Relaxed surfaces of SBi6Te2 (P-3m1)

Miller indices refer to the conventional cell with roughly a = 4.4 Å, c = 17.6 Å. A slab's termination, or an adsorbate's site, needn't be the most stable one. Unless it was free, the lattice is the bulk crystal's, which may come from another functional.

A (13-42) slab (90 Bi, 15 S and 30 Te atoms), relaxed in r2SCAN+D4 with the first 37 atoms held:
135
Lattice="15.8237 0 0 7.3032 18.2993 0 0 0 31.8771" pbc="T T F"
Bi 6.086 6.78 13.819
Bi 12.781 2.326 13.982
Bi 10.955 17.31 14.013
Bi 17.649 12.855 14.176
Bi 8.52 8.515 14.326
S 6.086 0.729 14.521
Te 15.215 4.111 14.483
Te 20.084 15.646 14.56
Bi 10.955 11.242 14.717
Bi 17.649 6.902 14.866
Bi 8.52 2.447 15.029
Bi 22.518 17.431 15.06
Bi 13.389 12.976 15.223
Bi 4.26 8.637 15.373
Te 10.955 4.232 15.53
S 1.826 0.85 15.568
Te 15.824 15.767 15.607
Bi 6.695 11.363 15.764
Bi 13.389 7.023 15.914
Bi 4.26 2.569 16.077
Bi 18.258 17.552 16.107
Bi 9.129 13.098 16.27
Bi 15.824 8.758 16.42
S 13.389 0.972 16.615
Te 6.695 4.354 16.577
Te 11.563 15.889 16.654
Bi 18.258 11.484 16.811
Bi 9.129 7.145 16.961
Bi 15.824 2.69 17.124
Bi 13.998 17.674 17.154
Bi 20.692 13.219 17.317
Bi 11.563 8.879 17.467
Te 2.434 4.475 17.624
S 9.129 1.093 17.663
Te 7.303 16.01 17.701
Bi 13.998 11.606 17.858
Bi 4.869 7.266 18.008
Te 18.156 14.077 7.985
Bi 20.51 16.398 8.126
Te 13.855 14.631 8.397
S 22.681 18.057 8.428
Bi 11.562 5.766 8.844
Bi 2.366 1.606 8.892
Bi 16.285 16.136 8.999
Te 4.744 3.212 9.077
S 18.932 18.063 9.241
Bi 13.609 7.915 9.264
Te 9.708 14.921 9.296
Bi 19.101 11.717 9.593
Bi 13.956 1.621 9.733
Bi 7.323 5.802 9.741
Bi 16.573 10.077 9.687
Bi 12.114 16.482 9.827
Bi 12.194 10.626 9.871
Te 16.333 3.46 10.145
Bi 9.649 7.682 10.13
S 7.322 0.187 10.525
Te 21.309 14.94 10.557
Bi 3.049 5.927 10.667
Bi 9.582 2.058 10.753
Bi 7.942 16.746 10.779
Bi 14.676 12.111 10.865
Bi 5.411 7.758 11.035
Te 12.053 3.879 11.208
S 2.916 0.397 11.265
Bi 5.386 1.993 11.724
Bi 14.563 6.499 11.741
Bi 7.946 10.5 11.658
Te 16.901 15.118 11.676
Bi 10.395 12.166 11.843
Bi 19.399 17 11.919
Bi 17.158 8.058 12.04
S 14.338 0.544 12.087
Te 7.768 3.969 12.15
Bi 19.498 11.074 12.549
Te 12.73 15.344 12.514
S 10.247 0.799 12.949
Bi 10.379 6.579 12.876
Bi 15.087 17.265 12.895
Bi 1.227 2.175 12.968
Bi 6.256 12.581 12.999
Te 3.569 4.039 13.296
Bi 12.766 8.411 13.257
Te 8.537 15.497 13.571
Bi 15.226 11.062 13.725
Bi 9.72 17.779 18.192
Bi 11.742 2.859 18.258
Bi 16.41 13.367 18.27
Bi 7.291 9.067 18.429
Te 14.071 4.68 18.571
Te 18.877 16.287 18.778
Bi 9.832 11.705 19.015
Bi 16.485 7.393 19.081
S 4.866 1.109 19.212
Bi 7.392 2.907 19.246
Bi 12.19 13.622 19.284
Bi 21.318 18.059 19.257
Bi 18.895 9.209 19.507
Te 9.779 4.765 19.672
Te 14.757 16.246 19.947
S 0.744 1.217 20.004
Bi 5.525 11.871 19.971
Bi 12.04 7.62 20.228
Bi 7.934 13.714 20.307
Bi 17.108 18.084 20.262
Bi 3.132 3.152 20.503
S 12.38 1.568 20.618
Bi 14.585 9.222 20.588
Te 5.575 4.992 20.677
Te 10.275 16.332 21
Bi 17.014 12.15 21.071
Bi 7.94 8.172 21.299
Bi 19.536 13.809 21.426
Bi 14.686 3.194 21.531
Bi 12.501 18.276 21.549
Bi 10.427 9.772 21.584
S 7.655 1.8 21.932
Bi 12.914 12.634 22.052
Bi 10.479 3.507 22.31
Te 17.083 5.011 22.27
Bi 3.836 8.142 22.289
Bi 15.349 14.385 22.312
Te 21.594 16.825 22.274
Bi 0.584 0.568 22.547
S 3.691 1.814 22.721
Bi 15.572 7.568 22.935
Te 12.845 4.979 23.054
Bi 8.699 12.8 23.075
Bi 6.406 3.605 23.189
Bi 6.207 9.763 23.26
Bi 11.087 14.668 23.319
Bi 17.475 9.811 23.424
Te 8.729 5.28 23.798
Bi 20.584 12.476 23.891
Bi 6.72 14.751 24.24

A (13-42) slab (90 Bi, 15 S and 30 Te atoms), relaxed in r2SCAN+D4 with the first 37 atoms held:
135
Lattice="15.8237 0 0 7.3032 18.2993 0 0 0 31.8771" pbc="T T F"
Bi 6.086 6.78 13.819
Bi 12.781 2.326 13.982
Bi 10.955 17.31 14.013
Bi 17.649 12.855 14.176
Bi 8.52 8.515 14.326
S 6.086 0.729 14.521
Te 15.215 4.111 14.483
Te 20.084 15.646 14.56
Bi 10.955 11.242 14.717
Bi 17.649 6.902 14.866
Bi 8.52 2.447 15.029
Bi 22.518 17.431 15.06
Bi 13.389 12.976 15.223
Bi 4.26 8.637 15.373
Te 10.955 4.232 15.53
S 1.826 0.85 15.568
Te 15.824 15.767 15.607
Bi 6.695 11.363 15.764
Bi 13.389 7.023 15.914
Bi 4.26 2.569 16.077
Bi 18.258 17.552 16.107
Bi 9.129 13.098 16.27
Bi 15.824 8.758 16.42
S 13.389 0.972 16.615
Te 6.695 4.354 16.577
Te 11.563 15.889 16.654
Bi 18.258 11.484 16.811
Bi 9.129 7.145 16.961
Bi 15.824 2.69 17.124
Bi 13.998 17.674 17.154
Bi 20.692 13.219 17.317
Bi 11.563 8.879 17.467
Te 2.434 4.475 17.624
S 9.129 1.093 17.663
Te 7.303 16.01 17.701
Bi 13.998 11.606 17.858
Bi 4.869 7.266 18.008
Te 18.164 14.115 7.974
Bi 20.504 16.391 8.136
Te 13.864 14.642 8.39
S 22.715 18.055 8.462
Bi 11.57 5.78 8.847
Bi 2.365 1.619 8.909
Bi 16.28 16.165 9
Te 4.757 3.22 9.066
S 18.942 18.071 9.248
Bi 13.611 7.935 9.269
Te 9.712 14.918 9.299
Bi 16.566 10.117 9.627
Bi 19.1 11.743 9.581
Bi 13.981 1.625 9.747
Bi 7.321 5.801 9.741
Bi 12.118 16.485 9.825
Bi 12.198 10.653 9.871
Te 16.331 3.488 10.147
Bi 9.645 7.685 10.127
S 7.32 0.193 10.522
Te 21.304 14.934 10.564
Bi 3.032 5.947 10.744
Bi 9.595 2.067 10.753
Bi 7.942 16.736 10.784
Bi 14.688 12.124 10.865
Bi 5.413 7.764 11.036
S 2.906 0.402 11.247
Te 12.062 3.884 11.213
Bi 5.402 2.006 11.707
Bi 14.575 6.526 11.747
Bi 7.947 10.505 11.664
Te 16.903 15.13 11.671
Bi 10.396 12.181 11.849
Bi 19.395 17.004 11.92
Bi 17.149 8.127 12.047
S 14.357 0.545 12.104
Te 7.776 3.973 12.155
Bi 19.494 11.083 12.537
Te 12.733 15.346 12.512
S 10.253 0.803 12.95
Bi 10.386 6.59 12.873
Bi 15.082 17.273 12.904
Bi 1.221 2.166 12.987
Bi 6.252 12.584 13.004
Te 3.57 4.032 13.323
Bi 12.769 8.423 13.265
Te 8.546 15.484 13.596
Bi 15.23 11.061 13.723
Bi 9.717 17.763 18.224
Bi 11.736 2.857 18.257
Bi 16.412 13.362 18.282
Bi 7.291 9.064 18.43
Te 14.067 4.678 18.572
Te 18.873 16.276 18.774
Bi 9.835 11.708 19.018
Bi 16.483 7.395 19.083
S 4.857 1.105 19.202
Bi 7.387 2.908 19.248
Bi 12.196 13.619 19.299
Bi 21.309 18.05 19.253
Bi 18.897 9.2 19.517
Te 9.774 4.766 19.668
Te 14.746 16.25 19.918
S 0.741 1.218 19.988
Bi 5.53 11.865 19.971
Bi 12.046 7.619 20.223
Bi 7.934 13.713 20.309
Bi 17.104 18.08 20.254
Bi 3.122 3.157 20.5
S 12.37 1.56 20.615
Bi 14.589 9.219 20.604
Te 5.57 4.988 20.676
Te 10.272 16.313 21.014
Bi 17.011 12.136 21.08
Bi 7.94 8.164 21.294
Bi 19.531 13.8 21.42
Bi 14.683 3.193 21.526
Bi 12.496 18.263 21.533
Bi 10.425 9.775 21.569
S 7.657 1.789 21.917
Bi 12.932 12.637 22.069
Bi 10.474 3.5 22.306
Te 17.078 5.001 22.27
Bi 3.839 8.12 22.297
Bi 15.365 14.385 22.305
Te 21.599 16.82 22.255
Bi 0.597 0.56 22.528
S 3.692 1.803 22.712
Bi 15.571 7.562 22.949
Te 12.842 4.969 23.055
Bi 8.708 12.795 23.078
Bi 6.403 3.587 23.181
Bi 6.207 9.751 23.257
Bi 17.49 9.785 23.449
Bi 11.094 14.652 23.353
Te 8.722 5.267 23.799
Bi 20.582 12.465 23.882
Bi 6.714 14.741 24.226
